Relaxed structures: Pm-3m VRh3(111) on Fm-3m Cu(111)

3 cells of VRh3(111) on 13 of Cu(111), with [11-2] along [3-41]; the film is strained by −1.4% and −1.4% in the plane and +0.9% along its normal. The learned potential PET-MAD placed the film on the substrate, for up to three pairs of terminations. DFT then relaxed up to 6 Å on each side of the interface, with the rest of the substrate held and the rest of the film rigid, and the same atoms of each slab alone.

The interface (78 Cu, 54 Rh and 18 V atoms), relaxed in r2SCAN+rVV10:
150
Lattice="-2.5239 8.7432 0 -6.3098 -6.5574 0 0 0 38.4" pbc="T T F"
Cu -6.309 -3.648 7.545
Cu -3.785 -3.648 7.545
Cu -7.571 -1.462 7.545
Cu -5.047 -1.462 7.545
Cu -2.523 -1.462 7.545
Cu -6.309 0.724 7.545
Cu -3.785 0.724 7.545
Cu -1.261 0.724 7.545
Cu -7.571 2.909 7.545
Cu -5.047 2.909 7.545
Cu -2.523 2.909 7.545
Cu -3.785 5.095 7.545
Cu -2.523 7.281 7.545
Cu -6.31 -5.106 9.572
Cu -5.048 -2.92 9.572
Cu -6.31 -0.734 9.572
Cu -3.786 -0.734 9.572
Cu -1.262 -0.734 9.572
Cu -7.572 1.452 9.572
Cu -5.048 1.452 9.572
Cu -2.524 1.452 9.572
Cu -6.31 3.638 9.572
Cu -3.786 3.638 9.572
Cu -1.262 3.638 9.572
Cu -5.048 5.823 9.572
Cu -2.524 5.823 9.572
Cu -5.043 -4.369 11.605
Cu -6.305 -2.184 11.605
Cu -3.781 -2.184 11.605
Cu -7.567 0.002 11.605
Cu -5.043 0.002 11.605
Cu -2.519 0.002 11.605
Cu -8.829 2.188 11.605
Cu -6.305 2.188 11.605
Cu -3.781 2.188 11.605
Cu -1.257 2.188 11.605
Cu -5.043 4.374 11.605
Cu -2.519 4.374 11.605
Cu -3.781 6.559 11.605
Cu -3.799 -3.635 13.645
Cu -7.563 -1.457 13.648
Cu -2.53 -1.438 13.64
Cu -3.792 5.105 13.638
Cu -6.314 -3.639 13.668
Cu -5.047 -1.444 13.658
Cu -6.321 0.734 13.658
Cu -1.274 0.746 13.667
Cu -3.795 0.754 13.656
Cu -7.594 2.912 13.656
Cu -5.068 2.923 13.651
Cu -2.526 2.928 13.667
Cu -2.534 7.288 13.653
Cu -5.058 5.865 15.649
Cu -6.322 -5.083 15.743
Cu -5.046 -2.886 15.713
Cu -6.29 -0.717 15.711
Cu -3.773 -0.661 15.688
Cu -1.261 -0.707 15.694
Cu -7.588 1.446 15.717
Cu -5.087 1.484 15.709
Cu -2.54 1.488 15.739
Cu -6.37 3.653 15.682
Cu -3.819 3.657 15.688
Cu -1.266 3.654 15.733
Cu -2.502 5.798 15.666
Cu -5.178 4.437 17.64
Cu -3.706 6.489 17.636
Cu -3.728 -2.035 17.693
Cu -5.092 -4.242 17.833
Cu -6.339 -2.147 17.765
Cu -7.566 -0.086 17.754
Cu -2.406 0.01 17.824
Cu -5.016 0.053 17.788
Cu -8.764 2.176 17.766
Cu -6.375 2.247 17.782
Cu -3.878 2.175 17.755
Cu -1.274 2.183 17.784
Cu -2.627 4.265 17.812
Rh -6.582 -3.402 19.982
Rh -4.082 -2.765 19.997
Rh -5.958 -0.862 19.968
Rh -0.916 0.622 19.987
Rh -7.847 1.012 19.974
Rh -5.281 1.692 19.982
Rh -2.764 2.434 19.985
Rh -4.598 4.251 19.993
Rh -4.115 6.86 19.999
V -3.465 -0.131 20.134
V -7.211 3.493 20.13
V -2.141 5.028 20.144
V -5.527 -2.308 22.01
V -4.268 2.793 22.01
V -3.016 7.894 21.996
Rh -6.155 -4.86 22.169
Rh -3.034 -1.59 22.178
Rh -7.42 -0.481 22.171
Rh -4.905 0.24 22.185
Rh -2.382 0.968 22.171
Rh -6.785 2.058 22.176
Rh -1.745 3.527 22.169
Rh -6.142 4.593 22.174
Rh -3.632 5.366 22.173
Rh -7.005 -1.947 24.35
Rh -1.959 -0.491 24.349
Rh -5.113 -3.767 24.352
Rh -4.488 -1.22 24.359
V -6.373 0.605 24.437
Rh -3.85 1.334 24.359
V -1.324 2.061 24.43
Rh -8.271 2.426 24.353
Rh -5.74 3.15 24.354
Rh -3.221 3.885 24.352
V -5.111 5.704 24.435
Rh -2.59 6.436 24.359
Rh -6.586 -3.405 26.54
Rh -4.058 -2.675 26.54
Rh -5.955 -0.851 26.54
V -3.426 -0.123 26.48
Rh -0.907 0.606 26.54
Rh -7.844 0.968 26.54
Rh -5.324 1.695 26.54
Rh -2.797 2.425 26.54
V -7.212 3.52 26.48
Rh -4.693 4.249 26.54
V -2.165 4.977 26.48
Rh -4.062 6.795 26.54
Rh -6.16 -4.865 28.713
Rh -3.01 -1.575 28.714
Rh -7.434 -0.492 28.713
Rh -4.898 0.236 28.713
Rh -2.386 0.965 28.713
Rh -6.796 2.068 28.714
Rh -1.748 3.525 28.714
Rh -6.172 4.608 28.713
Rh -3.636 5.336 28.713
V -5.537 -2.309 28.855
V -4.275 2.791 28.855
V -3.013 7.891 28.855
V -6.369 0.603 30.733
V -1.321 2.06 30.733
V -5.107 5.703 30.733
Rh -5.131 -3.748 30.893
Rh -6.988 -1.939 30.895
Rh -4.492 -1.237 30.896
Rh -1.941 -0.482 30.895
Rh -3.869 1.352 30.893
Rh -8.278 2.406 30.896
Rh -5.726 3.161 30.895
Rh -3.23 3.863 30.896
Rh -2.607 6.452 30.893

The strained slab of Pm-3m VRh3(111) alone (54 Rh and 18 V atoms), relaxed in r2SCAN+rVV10:
72
Lattice="-2.5239 8.7432 0 -6.3098 -6.5574 0 0 0 24" pbc="T T F"
Rh -6.577 -3.409 6.543
Rh -5.956 -0.888 6.543
Rh -0.908 0.569 6.543
Rh -5.315 1.691 6.543
Rh -4.694 4.212 6.543
Rh -4.053 6.791 6.543
Rh -4.087 -2.684 6.553
Rh -7.873 0.959 6.553
Rh -2.825 2.416 6.553
V -3.451 -0.137 6.708
V -7.237 3.506 6.708
V -2.189 4.963 6.708
V -5.537 -2.328 8.546
V -4.275 2.772 8.547
V -3.013 7.872 8.546
Rh -6.165 -4.879 8.731
Rh -3.007 -1.602 8.734
Rh -7.424 -0.506 8.734
Rh -4.903 0.221 8.731
Rh -2.376 0.951 8.734
Rh -6.793 2.041 8.734
Rh -1.745 3.498 8.734
Rh -6.162 4.594 8.734
Rh -3.641 5.321 8.731
Rh -5.127 -3.779 10.904
Rh -7.016 -1.963 10.905
Rh -4.497 -1.236 10.904
Rh -1.968 -0.506 10.905
Rh -3.865 1.321 10.904
Rh -8.284 2.407 10.904
Rh -5.754 3.137 10.905
Rh -3.236 3.864 10.904
Rh -2.603 6.421 10.904
V -6.386 0.588 10.973
V -1.338 2.045 10.973
V -5.124 5.688 10.973
V -3.435 -0.141 13.033
V -7.221 3.502 13.033
V -2.173 4.96 13.033
Rh -6.594 -3.422 13.093
Rh -4.067 -2.692 13.093
Rh -5.964 -0.869 13.093
Rh -0.916 0.589 13.093
Rh -7.853 0.951 13.093
Rh -5.332 1.678 13.093
Rh -2.805 2.408 13.093
Rh -4.702 4.232 13.093
Rh -4.07 6.778 13.093
Rh -6.169 -4.882 15.266
Rh -3.019 -1.592 15.267
Rh -7.442 -0.509 15.266
Rh -4.907 0.218 15.266
Rh -2.395 0.948 15.266
Rh -6.805 2.051 15.267
Rh -1.757 3.508 15.267
Rh -6.181 4.591 15.266
Rh -3.645 5.318 15.266
V -5.546 -2.327 15.408
V -4.284 2.773 15.408
V -3.022 7.874 15.408
V -6.378 0.586 17.286
V -1.33 2.043 17.286
V -5.115 5.686 17.286
Rh -5.14 -3.765 17.446
Rh -6.997 -1.957 17.449
Rh -4.501 -1.255 17.449
Rh -1.949 -0.499 17.449
Rh -3.878 1.335 17.446
Rh -8.287 2.388 17.449
Rh -5.735 3.144 17.449
Rh -3.239 3.845 17.449
Rh -2.616 6.435 17.446
